Relaxed crystal structures

NaPO3 (P-1), relaxed in r2SCAN0:
{"group": "P-1", "cell": {"a": 6.973, "b": 7.038, "c": 7.791, "alpha": 93.64, "beta": 103.12, "gamma": 90.04}, "sites": [["Na", "2i", 0.0551, 0.2529, 0.2796], ["Na", "2i", 0.2559, 0.4775, 0.0149], ["Na", "2i", 0.4216, 0.7418, 0.7019], ["P", "2i", 0.0407, 0.738, 0.3187], ["P", "2i", 0.2807, 0.9464, 0.1166], ["P", "2i", 0.3791, 0.2631, 0.6787], ["O", "2i", 0.0435, 0.5635, 0.2024], ["O", "2i", 0.127, 0.7346, 0.5096], ["O", "2i", 0.133, 0.9125, 0.2424], ["O", "2i", 0.1768, 0.1845, 0.7102], ["O", "2i", 0.2419, 0.8073, 0.9623], ["O", "2i", 0.2756, 0.1537, 0.0958], ["O", "2i", 0.3661, 0.2675, 0.488], ["O", "2i", 0.4413, 0.4369, 0.7962], ["O", "2i", 0.4891, 0.9117, 0.2457]]}

NaNO3 (R-3c), relaxed in r2SCAN0:
{"group": "R-3c", "cell": {"a": 5.037, "c": 16.395}, "sites": [["Na", "6b", 0, 0, 0], ["N", "6a", 0, 0, 0.25], ["O", "18e", 0.2451, 0, 0.25]]}

MgSiO3 (P21/c), relaxed in r2SCAN0:
{"group": "P2_1/c", "cell": {"a": 9.554, "b": 8.758, "c": 5.138, "beta": 108.29}, "sites": [["Mg", "4e", 0.2512, 0.6538, 0.2164], ["Mg", "4e", 0.2558, 0.0119, 0.2134], ["Si", "4e", 0.0435, 0.3409, 0.296], ["Si", "4e", 0.5538, 0.8371, 0.2289], ["O", "4e", 0.8668, 0.3395, 0.1868], ["O", "4e", 0.123, 0.5009, 0.3212], ["O", "4e", 0.1062, 0.2811, 0.6171], ["O", "4e", 0.3764, 0.8396, 0.1236], ["O", "4e", 0.6344, 0.9825, 0.3898], ["O", "4e", 0.6056, 0.6934, 0.4521]]}

AlBO3 (P21/c), relaxed in r2SCAN0:
{"group": "P2_1/c", "cell": {"a": 8.682, "b": 7.871, "c": 4.669, "beta": 108.52}, "sites": [["Al", "4e", 0.2488, 0.648, 0.208], ["Al", "4e", 0.2586, 0.0367, 0.2017], ["B", "4e", 0.0468, 0.3336, 0.3044], ["B", "4e", 0.5557, 0.8321, 0.2226], ["O", "4e", 0.8666, 0.3398, 0.1937], ["O", "4e", 0.1245, 0.4951, 0.3149], ["O", "4e", 0.1048, 0.291, 0.6326], ["O", "4e", 0.3741, 0.84, 0.1175], ["O", "4e", 0.6349, 0.9756, 0.396], ["O", "4e", 0.603, 0.6844, 0.4326]]}

AlBO3 (C2/c), relaxed in r2SCAN0:
{"group": "C2/c", "cell": {"a": 8.408, "b": 7.912, "c": 4.507, "beta": 101.86}, "sites": [["Al", "4e", 0, 0.899, 0.25], ["Al", "4e", 0, 0.2933, 0.25], ["B", "8f", 0.3036, 0.0853, 0.2056], ["O", "8f", 0.1211, 0.0908, 0.1377], ["O", "8f", 0.378, 0.2294, 0.3683], ["O", "8f", 0.3544, 0.0642, 0.9022]]}

MgSiO3 (C2/c), relaxed in r2SCAN0:
{"group": "C2/c", "cell": {"a": 9.339, "b": 8.765, "c": 4.966, "beta": 102.48}, "sites": [["Mg", "4e", 0, 0.9043, 0.25], ["Mg", "4e", 0, 0.2706, 0.25], ["Si", "8f", 0.2984, 0.0904, 0.215], ["O", "8f", 0.122, 0.0916, 0.1408], ["O", "8f", 0.3789, 0.2345, 0.3678], ["O", "8f", 0.3529, 0.0577, 0.9223]]}

MgSiO3 (Pnma), relaxed in r2SCAN0:
{"group": "Pbnm", "cell": {"a": 4.739, "b": 4.9, "c": 6.847}, "sites": [["Mg", "4c", 0.5152, 0.5577, 0.25], ["Si", "4b", 0.5, 0, 0.5], ["O", "4c", 0.1028, 0.4665, 0.25], ["O", "8d", 0.1967, 0.2016, 0.553]]}

YBO3 (C2/c), relaxed in r2SCAN0:
{"group": "C2/c", "cell": {"a": 11.277, "b": 6.522, "c": 9.509, "beta": 112.87}, "sites": [["Y", "4c", 0.25, 0.25, 0], ["Y", "8f", 0.0855, 0.256, 0.4993], ["B", "8f", 0.1195, 0.0372, 0.2469], ["B", "4e", 0, 0.6769, 0.25], ["O", "8f", 0.1254, 0.0913, 0.1029], ["O", "8f", 0.222, 0.0923, 0.3881], ["O", "8f", 0.0482, 0.5672, 0.3916], ["O", "8f", 0.3925, 0.3093, 0.2518], ["O", "4e", 0, 0.1331, 0.25]]}

AlBO3 (Pbca), relaxed in r2SCAN0:
{"group": "Pbca", "cell": {"a": 16.45, "b": 7.88, "c": 4.676}, "sites": [["Al", "8c", 0.3749, 0.6489, 0.8574], ["Al", "8c", 0.3784, 0.4622, 0.3434], ["B", "8c", 0.2733, 0.3351, 0.0521], ["B", "8c", 0.4722, 0.332, 0.8085], ["O", "8c", 0.1833, 0.3414, 0.0277], ["O", "8c", 0.312, 0.4977, 0.0369], ["O", "8c", 0.3023, 0.2127, 0.8467], ["O", "8c", 0.5631, 0.34, 0.8063], ["O", "8c", 0.4322, 0.4747, 0.6826], ["O", "8c", 0.4487, 0.1841, 0.6263]]}

BeSiO3 (Pbcm), relaxed in r2SCAN0:
{"group": "Pbcm", "cell": {"a": 5.198, "b": 4.59, "c": 8.644}, "sites": [["Be", "4c", 0.0072, 0.25, 0], ["Si", "4d", 0.3224, 0.935, 0.25], ["O", "8e", 0.1558, -0.0022, 0.0967], ["O", "4d", 0.4022, 0.5962, 0.25]]}

Be2SiO4 (R-3), relaxed in r2SCAN0:
{"group": "R-3", "cell": {"a": 12.396, "c": 8.194}, "sites": [["Si", "18f", 0.1957, 0.9841, 0.7499], ["Be", "18f", 0.1944, 0.9845, 0.4156], ["Be", "18f", 0.1943, 0.9826, 0.0844], ["O", "18f", 0.2094, 0.1213, 0.7502], ["O", "18f", 0.3337, 0.0004, 0.7499], ["O", "18f", 0.1223, 0.9122, 0.9151], ["O", "18f", 0.1223, 0.9133, 0.5848]]}

AlBO3 (Pbcn), relaxed in r2SCAN0:
{"group": "Pbcn", "cell": {"a": 8.36, "b": 7.805, "c": 4.837}, "sites": [["Al", "4c", 0, 0.1029, 0.75], ["Al", "4c", 0, 0.2852, 0.25], ["B", "8d", 0.2949, 0.0835, 0.0522], ["O", "8d", 0.1179, 0.0946, 0.0751], ["O", "8d", 0.3825, 0.2409, 0.0677], ["O", "8d", 0.3453, 0.9603, 0.2582]]}

AlBO3 (C2/c), relaxed in r2SCAN0:
{"group": "C2/c", "cell": {"a": 25.729, "b": 7.889, "c": 4.609, "beta": 106.24}, "sites": [["Al", "4e", 0, 0.8991, 0.25], ["Al", "4e", 0, 0.2911, 0.25], ["Al", "8f", 0.167, 0.602, 0.8096], ["Al", "8f", 0.1634, 0.2123, 0.8148], ["B", "8f", 0.1012, 0.0831, 0.2487], ["B", "8f", 0.0648, 0.4158, 0.8169], ["B", "8f", 0.2655, 0.5839, 0.3038], ["O", "8f", 0.0402, 0.0907, 0.154], ["O", "8f", 0.1277, 0.2258, 0.4182], ["O", "8f", 0.1172, 0.0644, 0.957], ["O", "8f", 0.125, 0.4101, 0.9096], ["O", "8f", 0.0404, 0.2703, 0.6466], ["O", "8f", 0.0481, 0.4348, 0.1156], ["O", "8f", 0.2054, 0.5899, 0.2045], ["O", "8f", 0.2917, 0.7442, 0.3052], ["O", "8f", 0.2849, 0.5427, 0.6303]]}
